Relaxed structures: Fd-3m Si(111) on F-43m GaN(111)A

3 cells of Si(111) on 4 of GaN(111)A, with [11-2] along [10-1]; the film is strained by −4.4% and −4.4% in the plane and +2.4% along its normal. The learned potential PET-MAD placed the film on the substrate, for up to three pairs of terminations. DFT then relaxed up to 6 Å on each side of the interface, with the rest of the substrate held and the rest of the film rigid, and the same atoms of each slab alone.

The interface (Ga36H3N36Si48), relaxed in r2SCAN+rVV10:
123
Lattice="6.359 0 0 -3.1795 5.5071 0 0 0 64" pbc="T T F"
N 1.621 2.769 7.683
N 4.746 2.767 7.685
N 3.185 5.475 7.685
Ga 3.185 3.671 8.229
Ga 1.376 1.044 8.297
Ga 4.993 1.042 8.299
Ga 0.004 3.416 8.299
N 1.61 0.908 10.23
N 4.754 0.907 10.23
N 0.002 3.691 10.229
N 3.182 3.671 10.249
Ga 0.002 1.836 10.898
Ga 3.182 1.857 10.869
Ga -1.606 4.579 10.868
Ga 1.61 4.579 10.868
N 0 1.836 12.82
N 3.179 1.836 12.82
N -1.59 4.589 12.82
N 1.59 4.589 12.82
Ga 0 0 13.469
Ga 3.179 0 13.469
Ga -1.59 2.754 13.469
Ga 1.59 2.754 13.469
N 0 0 15.416
N 3.179 0 15.416
N -1.59 2.754 15.416
N 1.59 2.754 15.416
Ga 1.59 0.918 16.065
Ga 4.769 0.918 16.065
Ga 0 3.671 16.065
Ga 3.179 3.671 16.065
N 1.59 0.918 18.012
N 4.769 0.918 18.012
N 0 3.671 18.012
N 3.179 3.671 18.012
Ga 0 1.836 18.661
Ga 3.179 1.836 18.661
Ga -1.59 4.589 18.661
Ga 1.59 4.589 18.661
N 0 1.836 20.608
N 3.179 1.836 20.608
N -1.59 4.589 20.608
N 1.59 4.589 20.608
Ga 0 0 21.257
Ga 3.179 0 21.257
Ga -1.59 2.754 21.257
Ga 1.59 2.754 21.257
N 0 0 23.204
N 3.179 0 23.204
N -1.59 2.754 23.204
N 1.59 2.754 23.204
Ga 1.59 0.918 23.853
Ga 4.769 0.918 23.853
Ga 0 3.671 23.853
Ga 3.179 3.671 23.853
N 1.601 0.918 25.793
N 4.752 0.916 25.796
N 0.005 3.654 25.797
N 3.183 3.689 25.801
Ga -0.005 1.808 26.43
Ga 3.176 1.856 26.447
Ga -1.571 4.591 26.444
Ga 1.58 4.592 26.448
N -0.015 1.753 28.36
N 3.163 1.897 28.4
N -1.534 4.592 28.383
N 1.565 4.587 28.397
Ga 1.518 2.743 29.007
Ga 3.198 0.06 29.09
Ga -1.57 2.75 29.06
Ga 3.202 5.424 29.071
N 1.038 2.727 30.906
Si -0.627 2.725 31.305
Si 3.263 0.656 31.497
Si 3.276 4.779 31.48
Si 2.282 2.733 32.079
Si 5.252 0.85 32.607
Si -1.111 4.588 32.62
Si 1.957 2.722 34.535
Si 5.15 0.889 34.897
Si -1.211 4.554 34.904
Si 0.943 0.95 35.648
Si 4 2.718 35.639
Si 0.944 4.492 35.646
Si 0.918 0.884 37.989
Si 4.098 2.72 37.989
Si 0.918 4.556 37.989
Si 3.038 0.884 38.855
Si -0.142 2.72 38.855
Si 3.038 4.556 38.855
Si 3.038 0.884 41.2
Si -0.142 2.72 41.2
Si 3.038 4.556 41.2
Si 5.157 0.884 42.066
Si 1.978 2.72 42.066
Si -1.202 4.556 42.066
Si 5.157 0.884 44.411
Si 1.978 2.72 44.411
Si -1.202 4.556 44.411
Si 0.918 0.884 45.277
Si 4.098 2.72 45.277
Si 0.918 4.556 45.277
Si 0.918 0.884 47.623
Si 4.098 2.72 47.623
Si 0.918 4.556 47.623
Si 3.038 0.884 48.488
Si -0.142 2.72 48.488
Si 3.038 4.556 48.488
Si 3.044 0.888 50.828
Si -0.136 2.723 50.828
Si 3.044 4.559 50.828
Si 5.165 0.888 51.688
Si 1.985 2.723 51.688
Si -1.194 4.559 51.688
Si 5.166 0.891 54.026
Si 1.987 2.727 54.026
Si -1.193 4.562 54.026
Si 0.927 0.892 54.865
Si 4.107 2.727 54.865
Si 0.927 4.563 54.865
H 0.932 0.893 56.357
H 4.111 2.729 56.357
H 0.932 4.565 56.357

The strained slab of Fd-3m Si(111) alone (H3Si48), relaxed in r2SCAN+rVV10:
51
Lattice="6.359 0 0 -3.1795 5.5071 0 0 0 38.4" pbc="T T F"
Si -0.142 2.713 6.471
Si 3.037 0.876 7.569
Si 3.037 4.548 7.569
Si 5.275 1.082 7.837
Si 1.74 2.712 7.84
Si -1.084 4.343 7.84
Si 5.173 0.903 10.209
Si 1.956 2.719 10.214
Si -1.186 4.533 10.215
Si 0.929 0.865 11.085
Si 4.081 2.716 11.084
Si 0.93 4.57 11.086
Si 0.919 0.88 13.428
Si 4.099 2.716 13.428
Si 0.919 4.552 13.428
Si 3.039 0.88 14.293
Si -0.141 2.716 14.293
Si 3.039 4.552 14.293
Si 3.039 0.88 16.639
Si -0.141 2.716 16.639
Si 3.039 4.552 16.639
Si 5.159 0.88 17.504
Si 1.979 2.716 17.504
Si -1.2 4.552 17.504
Si 5.159 0.88 19.85
Si 1.979 2.716 19.85
Si -1.2 4.552 19.85
Si 0.919 0.88 20.715
Si 4.099 2.716 20.715
Si 0.919 4.552 20.715
Si 0.919 0.88 23.061
Si 4.099 2.716 23.061
Si 0.919 4.552 23.061
Si 3.039 0.88 23.927
Si -0.141 2.716 23.927
Si 3.039 4.552 23.927
Si 3.045 0.884 26.266
Si -0.135 2.72 26.266
Si 3.045 4.555 26.266
Si 5.166 0.884 27.127
Si 1.986 2.72 27.127
Si -1.193 4.555 27.127
Si 5.167 0.887 29.464
Si 1.988 2.723 29.464
Si -1.192 4.558 29.464
Si 0.928 0.888 30.303
Si 4.108 2.723 30.303
Si 0.928 4.559 30.303
H 0.933 0.889 31.796
H 4.112 2.725 31.796
H 0.933 4.561 31.796

The interface (Ga36H3N36Si48), relaxed in r2SCAN+rVV10:
123
Lattice="6.359 0 0 -3.1795 5.5071 0 0 0 64" pbc="T T F"
Ga -1.561 2.764 7.055
N -1.587 2.752 8.983
N 0.002 0 9.106
N 3.179 0 9.106
N 1.591 2.751 9.107
Ga 1.591 0.917 9.512
Ga 4.771 0.885 9.571
Ga 0.03 3.687 9.574
Ga 3.155 3.686 9.571
N 1.592 0.918 11.578
N 4.771 0.925 11.578
N -0.004 3.667 11.58
N 3.188 3.667 11.578
Ga 0.008 1.832 12.178
Ga 3.177 1.832 12.178
Ga -1.588 4.595 12.178
Ga 1.592 4.589 12.178
N 0 1.836 14.146
N 3.179 1.836 14.146
N -1.59 4.589 14.146
N 1.59 4.589 14.146
Ga 0 0 14.795
Ga 3.179 0 14.795
Ga -1.59 2.754 14.795
Ga 1.59 2.754 14.795
N 0 0 16.742
N 3.179 0 16.742
N -1.59 2.754 16.742
N 1.59 2.754 16.742
Ga 1.59 0.918 17.391
Ga 4.769 0.918 17.391
Ga 0 3.671 17.391
Ga 3.179 3.671 17.391
N 1.59 0.918 19.338
N 4.769 0.918 19.338
N 0 3.671 19.338
N 3.179 3.671 19.338
Ga 0 1.836 19.987
Ga 3.179 1.836 19.987
Ga -1.59 4.589 19.987
Ga 1.59 4.589 19.987
N 0 1.836 21.934
N 3.179 1.836 21.934
N -1.59 4.589 21.934
N 1.59 4.589 21.934
Ga 0 0 22.584
Ga 3.179 0 22.584
Ga -1.59 2.754 22.584
Ga 1.59 2.754 22.584
N 0 0 24.53
N 3.179 0 24.53
N -1.59 2.754 24.53
N 1.59 2.754 24.53
Ga 1.59 0.918 25.18
Ga 4.769 0.918 25.18
Ga 0 3.671 25.18
Ga 3.179 3.671 25.18
N 1.597 0.924 27.127
N 4.78 0.915 27.129
N 3.168 3.662 27.133
N -0.009 3.69 27.164
Ga 0.009 1.844 27.744
Ga 3.192 1.825 27.778
Ga -1.619 4.602 27.761
Ga 1.594 4.595 27.789
N 0.02 1.771 29.698
N 3.224 1.804 29.719
N -1.748 4.659 29.725
N 1.674 4.646 29.78
Si -0.029 0.057 30.307
Ga -1.584 2.763 30.418
Ga 3.137 0.011 30.518
Ga 1.667 2.71 30.497
Si -0.026 0.567 32.594
Si 2.291 2.382 32.883
Si 4.82 2.623 32.934
Si -0.726 5.06 32.86
Si 1.587 4.576 33.42
Si 1.972 1.016 35.033
Si -1.274 2.812 35.309
Si 1.89 4.665 35.655
Si 3.948 1.048 36.241
Si 0.851 2.721 36.217
Si -2.252 4.722 36.169
Si 3.992 0.995 38.559
Si 0.812 2.831 38.559
Si -2.367 4.666 38.559
Si -0.247 0.995 39.424
Si 2.932 2.831 39.424
Si -0.247 4.666 39.424
Si -0.247 0.995 41.77
Si 2.932 2.831 41.77
Si -0.247 4.666 41.77
Si 1.872 0.995 42.636
Si -1.307 2.831 42.636
Si 1.872 4.666 42.636
Si 1.872 0.995 44.981
Si -1.307 2.831 44.981
Si 1.872 4.666 44.981
Si 3.992 0.995 45.847
Si 0.812 2.831 45.847
Si -2.367 4.666 45.847
Si 3.992 0.995 48.193
Si 0.812 2.831 48.193
Si -2.367 4.666 48.193
Si -0.247 0.995 49.058
Si 2.932 2.831 49.058
Si -0.247 4.666 49.058
Si -0.241 0.998 51.397
Si 2.938 2.834 51.397
Si -0.241 4.67 51.397
Si 1.879 0.998 52.258
Si -1.3 2.834 52.258
Si 1.879 4.67 52.258
Si 1.881 1.002 54.595
Si -1.298 2.837 54.595
Si 1.881 4.673 54.595
Si 4.001 1.002 55.434
Si 0.822 2.838 55.434
Si -2.358 4.674 55.434
H 4.006 1.004 56.927
H 0.826 2.84 56.927
H -2.353 4.675 56.927
